Relaxed structures from a DFT study of these cases:
- the reaction Sn* + F* + Hhfac(g) → Sn(hfac)* + HF(g) at a top Sn atom (originally bonded to 6 F) on SnF4(001)
- the reaction Sn(hfac)* + 3 F* → Sn vacancy + SnF3(hfac)(g) at a top Sn atom (originally bonded to 6 F) on SnF4(001)
- the reaction Sn* + 4 F* → Sn vacancy + SnF4(g) at a top Sn atom (originally bonded to 6 F) on SnF4(001)
- the reaction Sn* + 4 F* + Hhfac(g) → Sn vacancy + SnF3(hfac)(g) + HF(g) at a top Sn atom (originally bonded to 6 F) on SnF4(001)
- the etch reaction SnF4(s) + Hhfac(g) → SnF3(hfac)(g) + HF(g) of bulk SnF4 (I4/mmm)
- a top Sn atom (originally bonded to 6 F) carrying 1 hfac (the surface has 1 F fewer) on SnF4(001)

They can include metastable forms and reference structures, such as a clean host or a free molecule. Learned potentials proposed many of the starting structures, and made any amorphous part.

A slab (C5F125HO2Sn30), relaxed in r2SCAN+rVV10 with the first 40 atoms held:
163
Lattice="12.8433 0 0 0.0001 12.8432 0 0 0 30" pbc="T T F"
F 6.421 -0.001 6
F 2.568 1.284 6
F 11.558 2.568 6
F 7.705 3.852 6
F 3.853 5.136 6
F 0 6.421 6
F 8.99 7.705 6
F 5.137 8.99 6
F 1.284 10.274 6
F 10.274 11.558 6
Sn 6.421 -0.001 7.871
F 4.495 0.642 7.851
F 10.916 0.641 7.852
Sn 2.568 1.284 7.872
F 0.641 1.926 7.852
F 7.064 1.926 7.851
Sn 11.558 2.568 7.872
F 3.21 3.21 7.852
F 9.632 3.211 7.852
Sn 7.705 3.852 7.872
F 5.779 4.495 7.852
F 12.201 4.494 7.852
Sn 3.852 5.137 7.872
F 1.926 5.779 7.852
F 8.348 5.779 7.852
Sn -0.001 6.421 7.871
F 4.495 7.063 7.851
F 10.916 7.063 7.852
Sn 8.99 7.705 7.872
F 0.642 8.347 7.852
F 7.063 8.348 7.852
Sn 5.137 8.989 7.872
F 3.21 9.632 7.852
F 9.633 9.632 7.852
Sn 1.284 10.274 7.872
F 5.779 10.916 7.852
F 12.201 10.916 7.852
Sn 10.274 11.558 7.872
F 1.927 12.2 7.852
F 8.348 12.2 7.852
F 0 -0.001 9.798
F 6.421 -0.001 9.762
F 2.574 1.283 9.761
F 8.972 1.276 9.803
F 5.146 2.551 9.843
F 11.555 2.569 9.761
F 7.705 3.849 9.762
F 1.288 3.852 9.814
F 3.854 5.132 9.761
F 10.279 5.148 9.8
F 0 6.421 9.761
F 6.42 6.422 9.819
F 2.564 7.695 9.805
F 8.987 7.71 9.761
F 5.136 8.992 9.762
F 11.556 8.99 9.815
F 1.288 10.273 9.761
F 7.694 10.289 9.843
F 3.871 11.565 9.813
F 10.268 11.558 9.761
Sn 0 -0.001 11.689
F 10.92 0.633 11.67
Sn 8.996 1.287 11.691
F 0.642 1.926 11.691
F 7.064 1.907 11.747
Sn 5.141 2.562 11.733
F 3.214 3.208 11.71
F 9.634 3.22 11.673
Sn 1.286 3.848 11.704
F 5.78 4.492 11.705
F 12.204 4.498 11.698
Sn 10.276 5.141 11.69
F 1.93 5.774 11.705
F 8.352 5.792 11.696
Sn 6.421 6.421 11.709
F 4.491 7.054 11.702
F 10.912 7.068 11.702
Sn 2.565 7.701 11.695
F 0.638 8.346 11.702
F 7.059 8.35 11.711
Sn 11.556 8.993 11.705
F 3.206 9.623 11.681
F 9.627 9.63 11.707
Sn 7.701 10.279 11.734
F 12.204 10.914 11.69
Sn 3.846 11.555 11.701
F 1.921 12.206 11.676
F 8.336 12.21 11.748
F 4.504 0.633 11.751
F 5.778 10.932 11.752
F 2.53 1.315 13.649
F 9.095 1.332 13.57
F 5.13 2.589 13.624
F 11.618 2.572 13.633
F 1.295 3.861 13.595
F 7.693 3.898 13.613
F 10.275 5.139 13.581
F 6.423 6.42 13.601
F 12.836 6.422 13.635
F 2.563 7.704 13.585
F 5.141 8.952 13.635
F 11.545 8.98 13.596
F 7.719 10.254 13.624
F 3.746 11.509 13.581
F 10.316 11.511 13.631
F 12.841 12.842 13.579
F 3.879 5.133 13.654
F 8.971 7.706 13.66
F 1.22 10.274 13.653
F 6.403 12.836 13.853
F 7.243 1.877 15.428
F 8.413 12.37 15.427
F 4.42 0.466 15.463
F 10.991 0.62 15.542
Sn 2.585 1.276 15.537
Sn 11.575 2.563 15.52
F 9.668 3.262 15.517
Sn 7.714 3.825 15.501
Sn 3.86 5.143 15.541
F 1.927 5.784 15.525
Sn 12.841 6.419 15.523
F 10.91 7.055 15.543
Sn 8.978 7.694 15.546
Sn 5.124 9.01 15.523
F 3.169 9.581 15.547
Sn 1.261 10.278 15.54
F 5.599 10.96 15.459
Sn 10.249 11.567 15.518
F 0.671 1.958 15.623
F 3.244 3.204 15.599
F 5.781 4.467 15.622
F 12.217 4.489 15.564
F 8.311 5.764 15.58
F 4.528 7.067 15.574
F 0.616 8.351 15.571
F 7.063 8.377 15.609
F 9.604 9.635 15.62
F 12.158 10.886 15.642
F 1.843 12.221 15.571
Sn 6.414 12.84 15.763
O 5.817 1.224 17.359
F 2.652 1.25 17.416
F 11.512 2.554 17.394
F 7.73 3.715 17.383
F 3.787 5.224 17.41
F 0.002 6.414 17.397
F 9.023 7.601 17.415
F 5.128 9.064 17.403
F 1.307 10.278 17.415
O 7.026 11.624 17.361
F 10.144 11.649 17.398
C 6.217 1.241 18.566
F 5.142 3.351 18.649
C 7.28 11.933 18.568
F 8.311 9.8 18.655
C 6.986 0.283 19.203
C 5.687 2.416 19.406
C 7.885 10.796 19.41
F 6.677 2.947 20.128
F 8.896 11.26 20.149
H 7.26 0.419 20.238
F 6.939 10.333 20.242
F 4.757 1.949 20.253

A slab (C5F125HO2Sn30), relaxed in r2SCAN+rVV10 with the first 40 atoms held:
163
Lattice="12.8433 0 0 0.0001 12.8432 0 0 0 30" pbc="T T F"
F 6.421 -0.001 6
F 2.568 1.284 6
F 11.558 2.568 6
F 7.705 3.852 6
F 3.853 5.136 6
F 0 6.421 6
F 8.99 7.705 6
F 5.137 8.99 6
F 1.284 10.274 6
F 10.274 11.558 6
Sn 6.421 -0.001 7.871
F 4.495 0.642 7.851
F 10.916 0.641 7.852
Sn 2.568 1.284 7.872
F 0.641 1.926 7.852
F 7.064 1.926 7.851
Sn 11.558 2.568 7.872
F 3.21 3.21 7.852
F 9.632 3.211 7.852
Sn 7.705 3.852 7.872
F 5.779 4.495 7.852
F 12.201 4.494 7.852
Sn 3.852 5.137 7.872
F 1.926 5.779 7.852
F 8.348 5.779 7.852
Sn -0.001 6.421 7.871
F 4.495 7.063 7.851
F 10.916 7.063 7.852
Sn 8.99 7.705 7.872
F 0.642 8.347 7.852
F 7.063 8.348 7.852
Sn 5.137 8.989 7.872
F 3.21 9.632 7.852
F 9.633 9.632 7.852
Sn 1.284 10.274 7.872
F 5.779 10.916 7.852
F 12.201 10.916 7.852
Sn 10.274 11.558 7.872
F 1.927 12.2 7.852
F 8.348 12.2 7.852
F 6.421 -0.001 9.762
F 12.842 0 9.799
F 2.575 1.284 9.761
F 8.971 1.278 9.814
F 5.149 2.552 9.844
F 11.555 2.57 9.761
F 7.706 3.85 9.761
F 1.287 3.853 9.814
F 3.855 5.132 9.761
F 10.278 5.147 9.805
F -0.001 6.421 9.761
F 6.423 6.421 9.821
F 2.564 7.694 9.8
F 8.988 7.71 9.761
F 5.137 8.993 9.762
F 11.555 8.991 9.814
F 1.287 10.273 9.761
F 7.696 10.291 9.843
F 3.872 11.567 9.802
F 10.268 11.559 9.761
Sn -0.001 0 11.69
F 10.922 0.636 11.675
Sn 8.997 1.288 11.702
F 0.638 1.929 11.689
Sn 5.142 2.564 11.734
F 3.216 3.213 11.707
F 9.636 3.22 11.683
Sn 1.287 3.849 11.705
F 5.784 4.492 11.711
F 12.204 4.496 11.703
Sn 10.277 5.142 11.695
F 1.932 5.775 11.703
F 8.351 5.788 11.701
Sn 6.422 6.422 11.711
F 4.491 7.05 11.696
F 10.911 7.069 11.704
Sn 2.566 7.701 11.69
F 0.639 8.346 11.697
F 7.063 8.35 11.706
Sn 11.557 8.994 11.704
F 3.209 9.623 11.671
F 9.629 9.635 11.711
Sn 7.702 10.28 11.733
F 5.778 10.935 11.748
F 12.2 10.917 11.691
Sn 3.846 11.555 11.69
F 1.922 12.209 11.669
F 8.34 12.209 11.75
F 4.506 0.633 11.75
F 7.065 1.912 11.753
F 0.003 0 13.581
F 2.521 1.333 13.63
F 9.098 1.333 13.582
F 5.123 2.589 13.625
F 1.298 3.864 13.596
F 7.697 3.897 13.639
F 10.28 5.138 13.585
F 0.002 6.426 13.632
F 6.421 6.424 13.602
F 2.567 7.706 13.58
F 5.149 8.94 13.614
F 11.547 8.982 13.595
F 1.223 10.272 13.636
F 7.714 10.253 13.623
F 3.744 11.509 13.569
F 11.627 2.561 13.656
F 3.882 5.139 13.661
F 8.963 7.703 13.657
F 10.315 11.533 13.651
F 6.445 0.008 13.846
F 4.432 0.475 15.414
F 5.6 10.967 15.414
Sn 2.596 1.278 15.517
F 7.248 1.882 15.453
Sn 11.583 2.566 15.543
F 9.676 3.265 15.542
Sn 7.719 3.831 15.528
Sn 3.866 5.151 15.547
F 1.935 5.796 15.528
Sn 0.003 6.424 15.52
F 10.914 7.053 15.531
Sn 8.984 7.699 15.543
Sn 5.13 9.019 15.502
F 3.174 9.578 15.516
Sn 1.269 10.281 15.523
Sn 10.258 11.567 15.539
F 1.857 12.224 15.547
F 8.422 12.374 15.465
F 10.997 0.623 15.585
F 3.236 3.211 15.613
F 5.778 4.463 15.624
F 12.232 4.49 15.562
F 8.311 5.776 15.586
F 4.539 7.078 15.587
F 0.62 8.357 15.567
F 7.063 8.38 15.623
F 9.605 9.636 15.592
F 12.174 10.889 15.63
F 0.685 1.953 15.651
Sn 6.427 0.001 15.756
O 5.813 1.219 17.349
F 2.715 1.206 17.397
F 11.537 2.577 17.417
F 7.722 3.766 17.407
F 3.8 5.244 17.416
F 0.006 6.42 17.394
F 9.056 7.627 17.412
F 5.113 9.137 17.383
F 1.338 10.29 17.398
O 7.014 11.61 17.353
F 10.181 11.583 17.418
C 5.597 0.931 18.568
F 4.639 3.096 18.65
C 6.651 11.617 18.571
F 7.702 9.494 18.659
C 5.914 12.594 19.216
C 4.995 2.073 19.406
C 7.185 10.446 19.413
F 3.933 1.63 20.086
F 6.203 9.936 20.163
F 8.138 10.912 20.235
F 5.913 2.486 20.292
H 5.674 12.479 20.262

A slab (C5F125HO2Sn30), relaxed in r2SCAN+rVV10 with the first 40 atoms held:
163
Lattice="12.8433 0 0 0.0001 12.8432 0 0 0 30" pbc="T T F"
F 6.421 -0.001 6
F 2.568 1.284 6
F 11.558 2.568 6
F 7.705 3.852 6
F 3.853 5.136 6
F 0 6.421 6
F 8.99 7.705 6
F 5.137 8.99 6
F 1.284 10.274 6
F 10.274 11.558 6
Sn 6.421 -0.001 7.871
F 4.495 0.642 7.851
F 10.916 0.641 7.852
Sn 2.568 1.284 7.872
F 0.641 1.926 7.852
F 7.064 1.926 7.851
Sn 11.558 2.568 7.872
F 3.21 3.21 7.852
F 9.632 3.211 7.852
Sn 7.705 3.852 7.872
F 5.779 4.495 7.852
F 12.201 4.494 7.852
Sn 3.852 5.137 7.872
F 1.926 5.779 7.852
F 8.348 5.779 7.852
Sn -0.001 6.421 7.871
F 4.495 7.063 7.851
F 10.916 7.063 7.852
Sn 8.99 7.705 7.872
F 0.642 8.347 7.852
F 7.063 8.348 7.852
Sn 5.137 8.989 7.872
F 3.21 9.632 7.852
F 9.633 9.632 7.852
Sn 1.284 10.274 7.872
F 5.779 10.916 7.852
F 12.201 10.916 7.852
Sn 10.274 11.558 7.872
F 1.927 12.2 7.852
F 8.348 12.2 7.852
F 0.001 0 9.819
F 6.421 -0.001 9.761
F 2.571 1.284 9.762
F 8.974 1.274 9.843
F 5.144 2.549 9.815
F 11.554 2.566 9.761
F 7.705 3.846 9.761
F 1.274 3.855 9.805
F 3.851 5.133 9.761
F 10.274 5.132 9.813
F 0 6.42 9.761
F 6.421 6.419 9.796
F 2.569 7.708 9.814
F 8.991 7.708 9.761
F 5.137 8.996 9.761
F 11.57 8.985 9.799
F 1.289 10.276 9.761
F 7.698 10.291 9.801
F 3.868 11.569 9.844
F 10.271 11.558 9.762
Sn 0 -0.001 11.709
F 10.915 0.64 11.704
Sn 8.985 1.279 11.733
F 0.633 1.929 11.703
Sn 5.134 2.573 11.704
F 3.202 3.213 11.682
F 9.629 3.206 11.711
Sn 1.281 3.854 11.695
F 5.785 4.498 11.676
F 12.196 4.489 11.705
Sn 10.271 5.133 11.703
F 1.925 5.782 11.702
F 8.348 5.776 11.69
Sn 6.421 6.42 11.687
F 4.493 7.058 11.689
F 10.921 7.059 11.696
Sn 2.572 7.708 11.704
F 7.056 8.342 11.668
F 0.647 8.352 11.702
Sn 11.564 8.986 11.689
F 3.208 9.637 11.705
F 9.642 9.63 11.671
Sn 7.71 10.267 11.689
F 5.79 10.928 11.748
F 12.216 10.911 11.695
Sn 3.858 11.562 11.734
F 1.93 12.205 11.712
F 8.328 12.199 11.746
F 4.51 0.642 11.752
F 7.055 1.915 11.751
F 2.532 1.279 13.638
F 9.011 1.289 13.624
F 5.089 2.672 13.583
F 1.283 3.858 13.586
F 10.283 5.125 13.593
F 0.002 6.426 13.633
F 6.422 6.423 13.578
F 8.998 7.647 13.627
F 2.56 7.718 13.595
F 5.088 8.949 13.625
F 11.562 8.988 13.58
F 7.754 10.169 13.569
F 3.834 11.543 13.624
F 10.322 11.571 13.607
F 12.842 12.839 13.6
F 11.555 2.54 13.654
F 7.734 3.883 13.65
F 3.854 5.199 13.653
F 1.288 10.293 13.66
F 6.413 0.023 13.858
F 5.947 10.851 15.426
F 8.3 12.021 15.424
F 4.537 0.82 15.468
Sn 2.588 1.297 15.527
F 6.886 2.001 15.479
Sn 11.564 2.56 15.541
F 3.161 3.252 15.548
Sn 7.698 3.837 15.539
F 12.206 4.492 15.525
Sn 3.857 5.16 15.54
Sn -0.001 6.422 15.522
Sn 8.986 7.689 15.514
F 7.044 8.272 15.531
F 0.635 8.354 15.541
Sn 5.148 9.014 15.512
F 9.685 9.594 15.509
Sn 1.275 10.285 15.546
Sn 10.248 11.548 15.495
F 10.888 0.637 15.622
F 0.644 1.892 15.574
F 9.625 3.175 15.597
F 5.799 4.578 15.572
F 8.382 5.75 15.615
F 1.931 5.805 15.57
F 10.912 7.046 15.563
F 4.466 7.106 15.638
F 3.216 9.658 15.622
F 12.187 10.952 15.578
F 1.956 12.2 15.609
Sn 6.419 0.007 15.768
O 7.65 0.593 17.367
F 2.633 1.296 17.406
F 11.64 2.633 17.41
F 7.679 3.781 17.418
F 3.856 5.119 17.414
F 12.837 6.418 17.396
F 8.972 7.757 17.389
F 5.238 9.115 17.393
F 1.182 10.241 17.415
F 10.136 11.525 17.377
O 5.208 12.238 17.369
C 7.697 0.134 18.551
C 5.545 11.921 18.553
F 9.795 1.235 18.657
F 3.4 10.916 18.656
C 6.761 12.164 19.167
C 8.874 0.647 19.399
C 4.414 11.314 19.402
F 4.873 10.284 20.117
F 9.426 12.485 20.083
H 6.922 11.836 20.183
F 8.399 1.54 20.283
F 3.978 12.253 20.256

A slab (C5F125HO2Sn30), relaxed in r2SCAN+rVV10 with the first 40 atoms held:
163
Lattice="12.8433 0 0 0.0001 12.8432 0 0 0 30" pbc="T T F"
F 6.421 -0.001 6
F 2.568 1.284 6
F 11.558 2.568 6
F 7.705 3.852 6
F 3.853 5.136 6
F 0 6.421 6
F 8.99 7.705 6
F 5.137 8.99 6
F 1.284 10.274 6
F 10.274 11.558 6
Sn 6.421 -0.001 7.871
F 4.495 0.642 7.851
F 10.916 0.641 7.852
Sn 2.568 1.284 7.872
F 0.641 1.926 7.852
F 7.064 1.926 7.851
Sn 11.558 2.568 7.872
F 3.21 3.21 7.852
F 9.632 3.211 7.852
Sn 7.705 3.852 7.872
F 5.779 4.495 7.852
F 12.201 4.494 7.852
Sn 3.852 5.137 7.872
F 1.926 5.779 7.852
F 8.348 5.779 7.852
Sn -0.001 6.421 7.871
F 4.495 7.063 7.851
F 10.916 7.063 7.852
Sn 8.99 7.705 7.872
F 0.642 8.347 7.852
F 7.063 8.348 7.852
Sn 5.137 8.989 7.872
F 3.21 9.632 7.852
F 9.633 9.632 7.852
Sn 1.284 10.274 7.872
F 5.779 10.916 7.852
F 12.201 10.916 7.852
Sn 10.274 11.558 7.872
F 1.927 12.2 7.852
F 8.348 12.2 7.852
F 0.001 0.001 9.824
F 6.421 -0.001 9.759
F 2.576 1.283 9.762
F 8.988 1.28 9.809
F 5.139 2.567 9.809
F 11.56 2.565 9.761
F 7.704 3.844 9.762
F 1.282 3.85 9.822
F 3.854 5.137 9.761
F 10.279 5.136 9.817
F 0 6.421 9.761
F 6.417 6.423 9.819
F 2.572 7.704 9.822
F 8.988 7.705 9.761
F 5.138 8.999 9.762
F 11.556 8.991 9.819
F 1.282 10.278 9.761
F 7.705 10.274 9.807
F 3.85 11.561 9.808
F 10.266 11.559 9.762
Sn 12.841 0 11.714
F 4.541 0.629 11.718
F 10.913 0.632 11.7
Sn 8.994 1.284 11.699
F 0.658 1.921 11.719
F 7.049 1.878 11.72
Sn 5.135 2.572 11.698
F 3.214 3.213 11.701
F 9.641 3.204 11.695
Sn 1.285 3.854 11.713
F 5.785 4.492 11.699
F 12.2 4.489 11.715
Sn 10.274 5.136 11.707
F 1.93 5.779 11.707
F 8.344 5.763 11.695
Sn 6.421 6.421 11.709
F 4.499 7.076 11.717
F 10.914 7.061 11.708
Sn 2.568 7.706 11.713
F 7.055 8.348 11.701
F 0.641 8.352 11.702
Sn 11.559 8.989 11.709
F 3.203 9.636 11.701
F 9.63 9.631 11.706
Sn 7.705 10.269 11.696
F 12.181 10.922 11.711
F 5.794 10.967 11.715
Sn 3.847 11.557 11.697
F 1.928 12.216 11.709
F 8.302 12.214 11.721
F 12.837 0.005 13.602
F 8.971 1.271 13.587
F 5.165 2.556 13.585
F 7.728 3.784 13.626
F 1.298 3.854 13.6
F 10.272 5.111 13.595
F 6.428 6.407 13.597
F 8.953 7.635 13.648
F 2.559 7.72 13.599
F 11.539 8.99 13.596
F 7.695 10.288 13.581
F 3.86 11.581 13.581
F 2.696 1.316 13.685
F 11.573 2.51 13.663
F 3.872 5.153 13.659
F 0.009 6.438 13.654
F 5.143 9.091 13.655
F 1.229 10.297 13.656
F 10.186 11.602 13.678
F 7.004 1.77 15.463
Sn 11.641 2.521 15.549
Sn 7.711 3.718 15.511
F 12.219 4.483 15.53
Sn 3.917 5.243 15.546
Sn 0.004 6.429 15.543
F 4.526 7.185 15.522
Sn 8.942 7.644 15.538
Sn 5.159 9.203 15.544
F 9.582 9.586 15.512
Sn 1.221 10.337 15.546
F 5.815 11.125 15.523
F 1.951 12.24 15.535
F 4.668 0.534 15.606
Sn 2.743 1.29 15.572
F 0.747 1.918 15.556
F 9.665 3.144 15.593
F 3.308 3.255 15.64
F 5.819 4.479 15.552
F 8.337 5.678 15.592
F 1.949 5.799 15.578
F 10.897 7.04 15.556
F 0.62 8.377 15.589
F 7.047 8.386 15.567
F 3.173 9.713 15.564
F 12.107 10.95 15.575
Sn 10.125 11.556 15.563
F 8.156 12.2 15.577
F 10.883 0.616 15.657
Sn 6.499 0.113 16.615
F 2.621 1.227 17.439
F 11.667 2.593 17.419
F 7.654 3.66 17.391
F 3.95 5.28 17.416
F 12.83 6.405 17.415
F 8.957 7.641 17.41
F 5.108 9.09 17.411
F 1.215 10.363 17.419
F 10.092 11.411 17.428
O 8.183 0.819 17.705
O 5.456 1.446 17.811
F 6.317 11.64 17.969
C 8.122 1.201 18.912
F 10.443 0.702 19.03
C 5.754 1.691 19.031
F 3.908 3.149 19.183
C 9.478 1.382 19.622
C 6.985 1.552 19.635
F 9.79 2.685 19.619
C 4.557 2.199 19.847
F 3.725 1.177 20.073
H 7.093 1.822 20.673
F 9.386 0.979 20.897
F 4.944 2.692 21.028

A molecule (C5F9HO2Sn), relaxed in r2SCAN+rVV10:
18
C5F9HO2Sn
Sn -1.22 1.471 -1.598
F -0.306 3.128 -1.576
F -3.033 1.3 -1.08
F -1.436 1.293 -3.473
O -0.1 -0.263 -1.66
C 0.459 -0.909 -0.711
C 1.176 -2.169 -1.221
F 0.302 -2.968 -1.835
F 1.748 -2.852 -0.226
F 2.124 -1.822 -2.095
C 0.482 -0.603 0.635
C -0.147 0.54 1.132
C -0.078 0.85 2.638
F 0.572 -0.104 3.313
F 0.559 2.008 2.826
F -1.31 0.954 3.135
O -0.792 1.403 0.48
H 1.001 -1.258 1.314
